Relaxed structures from a DFT study of Pb on C's site in SiC (P63mc); 4H polytype, hexagonal (h) C site, neutral

They can include metastable forms, forms that only their symmetry keeps from distorting, and reference structures, such as a clean host or a free molecule. Many lattices were held, and may come from another functional.

A supercell with the defect (35 C, 1 Pb and 36 Si atoms), relaxed in r2SCAN:
72
Lattice="9.228 0 0 4.614 7.9917 0 0 0 10.0714" pbc="T T T"
Si 4.616 2.666 0.014
Si 3.082 5.322 0.014
Si 6.149 5.322 0.014
Si 9.23 5.324 0.003
Si 7.691 7.989 0.003
Si 10.768 7.989 0.003
C 1.594 2.692 1.777
C 7.638 2.692 1.777
C 4.616 7.926 1.777
C 4.616 2.662 1.888
C 3.079 5.323 1.888
C 6.152 5.324 1.888
C 9.23 5.321 1.895
C 7.689 7.99 1.895
C 10.771 7.99 1.895
Si 9.23 1.773 2.075
Si 3.078 1.782 2.507
Si 6.153 1.782 2.508
Si 4.616 4.437 2.517
Si 7.684 4.433 2.507
Si 10.776 4.432 2.508
Si 6.146 7.096 2.508
Si 9.23 7.1 2.524
Si 12.313 7.096 2.508
C 3.145 1.772 4.403
C 6.086 1.774 4.406
Pb 9.23 1.773 4.375
C 4.616 4.437 4.412
C 7.658 4.495 4.403
C 10.802 4.495 4.406
C 6.187 7.041 4.406
C 12.272 7.042 4.403
C 9.23 7.101 4.411
Si 4.615 2.656 5.029
Si 6.158 5.326 5.029
Si 9.23 5.325 5.03
Si 12.302 5.328 5.029
Si 7.691 7.988 5.03
Si 10.767 7.989 5.03
Si 1.852 2.84 5.188
Si 7.38 2.841 5.188
Si 4.615 7.628 5.188
C 4.615 2.663 6.923
C 3.08 5.324 6.923
C 6.152 5.323 6.923
C 9.23 5.327 6.916
C 7.693 7.987 6.916
C 10.766 7.988 6.916
C 1.591 2.69 7.023
C 7.641 2.69 7.023
C 4.615 7.93 7.023
Si 1.551 0.878 7.557
Si 4.615 0.888 7.554
Si 7.68 0.878 7.557
Si 3.114 3.57 7.598
Si 6.118 3.569 7.598
Si 9.23 3.562 7.557
Si 4.616 6.171 7.598
Si 7.689 6.211 7.554
Si 10.77 6.212 7.554
C 1.546 0.881 9.435
C 7.685 0.881 9.435
C 3.114 3.57 9.449
C 6.117 3.57 9.449
C 9.23 3.556 9.435
C 4.616 6.17 9.449
C 4.616 0.888 9.451
C 7.689 6.211 9.451
C 10.77 6.211 9.451
Si 1.577 2.682 10.002
Si 7.654 2.682 10.002
Si 4.616 7.946 10.002

A supercell with the defect (127 C, 1 Pb and 128 Si atoms), relaxed in r2SCAN:
256
Lattice="12.304 0 0 6.152 10.6556 0 0 0 20.1428" pbc="T T T"
C 1.593 2.696 1.771
C 10.71 2.698 1.771
C 6.153 10.59 1.771
C 3.071 0.003 1.889
C 6.152 0.001 1.886
C 9.234 0.003 1.89
C 4.62 2.67 1.871
C 7.684 2.67 1.871
C 3.084 5.329 1.871
C 6.152 5.328 1.875
C 9.22 5.329 1.871
C 12.304 5.322 1.889
C 4.616 7.983 1.871
C 7.688 7.984 1.871
C 10.765 7.991 1.886
C 13.843 7.991 1.886
Si 12.304 1.776 2.079
Si 3.085 1.788 2.502
Si 6.153 1.781 2.51
Si 9.221 1.789 2.502
Si 4.619 4.443 2.51
Si 7.687 4.443 2.51
Si 10.753 4.442 2.502
Si 13.857 4.442 2.502
Si 6.153 7.1 2.51
Si 9.225 7.102 2.511
Si 12.305 7.103 2.518
Si 15.385 7.102 2.51
Si 7.685 9.756 2.502
Si 10.766 9.769 2.518
Si 13.844 9.769 2.518
Si 16.926 9.755 2.502
C 3.182 1.784 4.409
C 6.154 1.775 4.406
C 9.126 1.786 4.408
Pb 12.303 1.775 4.391
C 4.625 4.447 4.411
C 7.684 4.447 4.411
C 10.713 4.527 4.408
C 13.9 4.528 4.408
C 6.154 7.096 4.411
C 9.232 7.107 4.407
C 12.306 7.108 4.412
C 15.38 7.107 4.406
C 7.738 9.679 4.407
C 16.876 9.675 4.408
C 10.77 9.768 4.412
C 13.842 9.768 4.412
Si 3.081 -0.001 5.035
Si 6.153 0.001 5.033
Si 9.227 0 5.035
Si 4.666 2.668 5.039
Si 7.64 2.669 5.039
Si 6.154 5.329 5.041
Si 12.305 5.333 5.035
Si 3.105 5.371 5.039
Si 9.201 5.37 5.039
Si 4.593 7.946 5.039
Si 7.713 7.948 5.039
Si 10.766 7.992 5.033
Si 13.843 7.992 5.033
Si 1.867 2.855 5.186
Si 10.437 2.858 5.187
Si 6.155 10.273 5.187
C 3.076 0.001 6.925
C 6.153 0.002 6.923
C 9.23 0.001 6.924
C 4.623 2.67 6.937
C 7.681 2.67 6.937
C 3.086 5.333 6.937
C 6.152 5.328 6.935
C 9.219 5.333 6.937
C 12.305 5.327 6.925
C 4.615 7.981 6.937
C 7.69 7.981 6.937
C 10.765 7.991 6.923
C 13.844 7.991 6.923
C 1.593 2.696 7.03
C 10.711 2.698 7.03
C 6.154 10.591 7.03
Si 1.546 0.882 7.576
Si 4.616 0.89 7.559
Si 7.688 0.89 7.559
Si 10.758 0.883 7.575
Si 3.111 3.572 7.624
Si 6.151 3.554 7.572
Si 9.191 3.573 7.624
Si 12.303 3.562 7.576
Si 4.615 6.214 7.572
Si 7.688 6.214 7.572
Si 10.762 6.216 7.559
Si 13.845 6.216 7.559
Si 6.152 8.837 7.624
Si 9.226 8.876 7.559
Si 12.304 8.879 7.552
Si 15.381 8.876 7.559
C 12.302 8.878 9.447
C 1.538 0.885 9.464
C 4.612 0.889 9.453
C 7.689 0.889 9.453
C 10.763 0.885 9.464
C 3.094 3.562 9.496
C 6.15 3.552 9.463
C 9.206 3.562 9.497
C 12.302 3.552 9.465
C 4.613 6.213 9.463
C 7.687 6.213 9.463
C 10.762 6.213 9.453
C 13.842 6.213 9.453
C 6.15 8.854 9.497
C 9.224 8.877 9.453
C 15.38 8.877 9.453
Si 1.542 2.666 10.083
Si 4.621 2.663 10.093
Si 7.681 2.663 10.094
Si 10.76 2.666 10.083
Si 3.079 5.334 10.093
Si 6.151 5.327 10.085
Si 9.224 5.334 10.093
Si 12.303 5.329 10.078
Si 4.609 7.984 10.094
Si 7.694 7.984 10.093
Si 10.766 7.991 10.073
Si 13.841 7.991 10.073
Si 6.151 10.649 10.083
Si 9.229 10.654 10.078
Si 12.303 10.654 10.073
Si 15.378 10.654 10.078
C 0 -0.001 11.966
C 3.078 -0.001 11.963
C 9.226 -0.001 11.963
C 1.539 2.664 11.966
C 4.618 2.661 11.973
C 7.686 2.661 11.973
C 10.765 2.664 11.966
C 6.152 5.328 11.967
C 9.229 5.333 11.973
C 12.304 5.33 11.963
C 15.379 5.333 11.973
C 7.695 7.99 11.973
C 10.767 7.992 11.959
C 13.841 7.992 11.959
C 16.913 7.99 11.973
C 12.304 10.654 11.959
Si 3.078 1.775 12.592
Si 6.153 1.772 12.597
Si 9.228 1.775 12.592
Si 12.305 1.777 12.591
Si 4.615 4.441 12.595
Si 7.691 4.441 12.595
Si 10.768 4.442 12.592
Si 13.842 4.442 12.592
Si 6.153 7.104 12.595
Si 9.233 7.107 12.597
Si 12.305 7.106 12.59
Si 15.377 7.107 12.597
Si 7.692 9.768 12.592
Si 10.769 9.767 12.59
Si 13.841 9.767 12.59
Si 16.917 9.768 12.592
C 3.079 1.776 14.481
C 6.154 1.773 14.482
C 9.23 1.776 14.481
C 12.306 1.778 14.479
C 4.616 4.442 14.483
C 7.693 4.442 14.483
C 10.769 4.443 14.481
C 13.843 4.443 14.481
C 6.154 7.106 14.483
C 9.234 7.108 14.482
C 12.306 7.108 14.481
C 15.378 7.108 14.482
C 7.694 9.77 14.481
C 10.77 9.768 14.481
C 13.842 9.768 14.481
C 16.919 9.77 14.481
Si 0.001 0.001 15.097
Si 3.08 0 15.101
Si 6.153 -0.001 15.107
Si 9.227 0 15.101
Si 1.54 2.665 15.097
Si 4.617 2.662 15.099
Si 7.689 2.662 15.099
Si 10.767 2.665 15.097
Si 6.153 5.329 15.103
Si 9.231 5.332 15.099
Si 12.305 5.332 15.101
Si 15.38 5.332 15.099
Si 7.695 7.992 15.099
Si 10.769 7.994 15.107
Si 13.842 7.994 15.107
Si 16.916 7.992 15.099
C 1.542 2.666 16.979
C 4.619 2.661 16.979
C 7.686 2.661 16.979
C 10.763 2.666 16.979
C 6.153 5.328 16.986
C 9.229 5.334 16.979
C 12.304 5.333 16.984
C 15.38 5.334 16.979
C 7.696 7.99 16.979
C 10.768 7.993 16.993
C 13.841 7.993 16.993
C 16.913 7.99 16.979
C 6.153 10.652 16.979
C 9.232 10.654 16.984
C 12.304 10.654 16.993
C 15.376 10.654 16.984
Si 1.541 0.885 17.6
Si 4.614 0.887 17.619
Si 7.689 0.887 17.619
Si 10.762 0.885 17.6
Si 3.087 3.558 17.594
Si 6.152 3.551 17.613
Si 9.216 3.558 17.594
Si 12.304 3.556 17.6
Si 4.613 6.215 17.613
Si 7.69 6.215 17.613
Si 10.766 6.216 17.619
Si 13.841 6.216 17.619
Si 6.152 8.866 17.594
Si 9.228 8.879 17.619
Si 12.304 8.879 17.625
Si 15.379 8.879 17.619
C 1.54 0.884 19.486
C 4.612 0.887 19.514
C 7.689 0.887 19.514
C 10.76 0.884 19.486
C 3.1 3.565 19.468
C 6.15 3.552 19.503
C 9.2 3.565 19.468
C 12.302 3.555 19.486
C 4.614 6.213 19.503
C 7.687 6.213 19.503
C 10.764 6.214 19.514
C 13.841 6.214 19.513
C 6.15 8.848 19.468
C 9.226 8.878 19.514
C 12.302 8.878 19.519
C 15.379 8.878 19.514
Si 3.073 0.001 20.135
Si 6.151 0 20.14
Si 9.23 0.001 20.135
Si 1.573 2.684 20.061
Si 4.618 2.668 20.125
Si 7.685 2.668 20.125
Si 10.73 2.684 20.06
Si 3.082 5.328 20.125
Si 6.151 5.327 20.129
Si 9.221 5.328 20.126
Si 12.303 5.324 20.135
Si 4.615 7.984 20.125
Si 7.687 7.985 20.126
Si 10.764 7.99 20.14
Si 13.842 7.99 20.14
Si 6.151 10.613 20.06

A supercell with the defect (35 C, 1 Pb and 36 Si atoms), relaxed in HSE06 with r2SCAN's correction to the forces for the k-mesh:
72
Lattice="9.2062 0 0 4.6031 7.9728 0 0 0 10.0483" pbc="T T T"
Si 4.601 2.66 0.012
Si 3.07 5.311 0.012
Si 6.131 5.312 0.012
Si 9.204 5.313 0
Si 7.669 7.972 0
Si 10.739 7.972 0
C 1.59 2.689 1.768
C 7.618 2.689 1.768
C 4.604 7.91 1.768
C 3.067 0.001 1.888
C 6.141 0.002 1.888
C 4.604 2.658 1.882
C 3.07 5.314 1.882
C 6.137 5.315 1.882
C 9.207 5.312 1.887
Si 9.21 1.774 2.06
Si 3.071 1.783 2.499
Si 6.142 1.783 2.499
Si 4.607 4.432 2.508
Si 7.668 4.426 2.499
Si 10.751 4.426 2.5
Si 6.132 7.086 2.5
Si 9.21 7.089 2.516
Si 12.286 7.086 2.499
C 3.142 1.778 4.39
C 6.078 1.779 4.392
Pb 9.214 1.778 4.36
C 4.61 4.436 4.399
C 7.646 4.493 4.39
C 10.782 4.493 4.392
C 6.177 7.035 4.392
C 12.248 7.036 4.39
C 9.213 7.093 4.398
Si 3.072 0.004 5.015
Si 6.142 0.005 5.015
Si 4.606 2.657 5.013
Si 6.146 5.32 5.013
Si 9.211 5.318 5.015
Si 12.275 5.322 5.013
Si 1.851 2.841 5.175
Si 7.363 2.842 5.175
Si 4.606 7.615 5.175
C 6.137 0 6.897
C 4.604 2.66 6.902
C 3.072 5.316 6.902
C 6.138 5.314 6.902
C 9.208 5.318 6.897
C 7.675 7.972 6.897
C 1.587 2.688 7.006
C 7.622 2.688 7.006
C 4.604 7.914 7.006
Si 1.545 0.877 7.536
Si 4.602 0.886 7.534
Si 7.659 0.877 7.536
Si 9.205 3.555 7.536
Si 7.669 6.198 7.533
Si 10.742 6.198 7.534
Si 3.105 3.564 7.578
Si 6.099 3.563 7.578
Si 4.602 6.156 7.578
C 1.535 0.878 9.411
C 4.598 0.884 9.426
C 7.66 0.878 9.41
C 9.201 3.546 9.411
C 3.101 3.561 9.424
C 6.094 3.561 9.424
C 4.598 6.153 9.424
C 7.664 6.195 9.426
C 10.738 6.195 9.426
Si 1.57 2.678 9.972
Si 7.632 2.678 9.972
Si 4.601 7.928 9.973

A supercell with the defect (35 C, 1 Pb and 36 Si atoms), relaxed in PBEsol with r2SCAN's correction to the forces for the k-mesh:
72
Lattice="9.2371 0 0 4.6185 7.9995 0 0 0 10.0796" pbc="T T T"
Si 4.615 2.668 0.012
Si 3.079 5.329 0.013
Si 6.151 5.329 0.013
Si 9.234 5.33 0
Si 7.694 7.998 0
Si 10.774 7.998 0
C 1.596 2.698 1.778
C 7.642 2.699 1.777
C 4.62 7.934 1.776
C 3.077 0.001 1.893
C 6.162 0.002 1.893
C 4.62 2.667 1.888
C 3.08 5.331 1.889
C 6.158 5.333 1.889
C 9.238 5.33 1.893
Si 9.239 1.779 2.054
Si 3.081 1.787 2.507
Si 6.163 1.789 2.508
Si 4.622 4.446 2.515
Si 7.695 4.441 2.507
Si 10.786 4.441 2.508
Si 6.154 7.11 2.508
Si 9.241 7.113 2.523
Si 12.327 7.109 2.507
C 3.152 1.78 4.401
C 6.1 1.784 4.404
Pb 9.244 1.785 4.373
C 4.625 4.451 4.411
C 7.675 4.511 4.401
C 10.815 4.51 4.405
C 6.201 7.061 4.404
C 9.246 7.118 4.412
C 12.289 7.064 4.401
Si 3.082 0.004 5.03
Si 6.164 0.006 5.03
Si 4.621 2.666 5.029
Si 6.166 5.338 5.029
Si 9.242 5.337 5.031
Si 12.318 5.341 5.029
Si 1.867 2.857 5.196
Si 7.38 2.86 5.196
Si 4.625 7.631 5.195
C 6.158 0 6.918
C 4.619 2.667 6.922
C 3.081 5.334 6.922
C 6.16 5.332 6.922
C 9.239 5.336 6.919
C 7.701 7.998 6.918
C 1.59 2.694 7.03
C 7.651 2.695 7.03
C 4.62 7.944 7.03
Si 1.55 0.88 7.56
Si 4.617 0.889 7.557
Si 7.686 0.881 7.559
Si 3.116 3.575 7.6
Si 6.119 3.576 7.6
Si 9.236 3.567 7.56
Si 4.618 6.175 7.6
Si 7.695 6.218 7.557
Si 10.778 6.22 7.557
C 1.54 0.88 9.442
C 7.686 0.88 9.441
C 9.231 3.557 9.442
C 4.613 0.887 9.455
C 3.112 3.573 9.454
C 6.113 3.573 9.453
C 4.612 6.171 9.453
C 7.689 6.215 9.455
C 10.773 6.215 9.455
Si 1.574 2.686 10.004
Si 7.657 2.686 10.003
Si 4.616 7.953 10.003
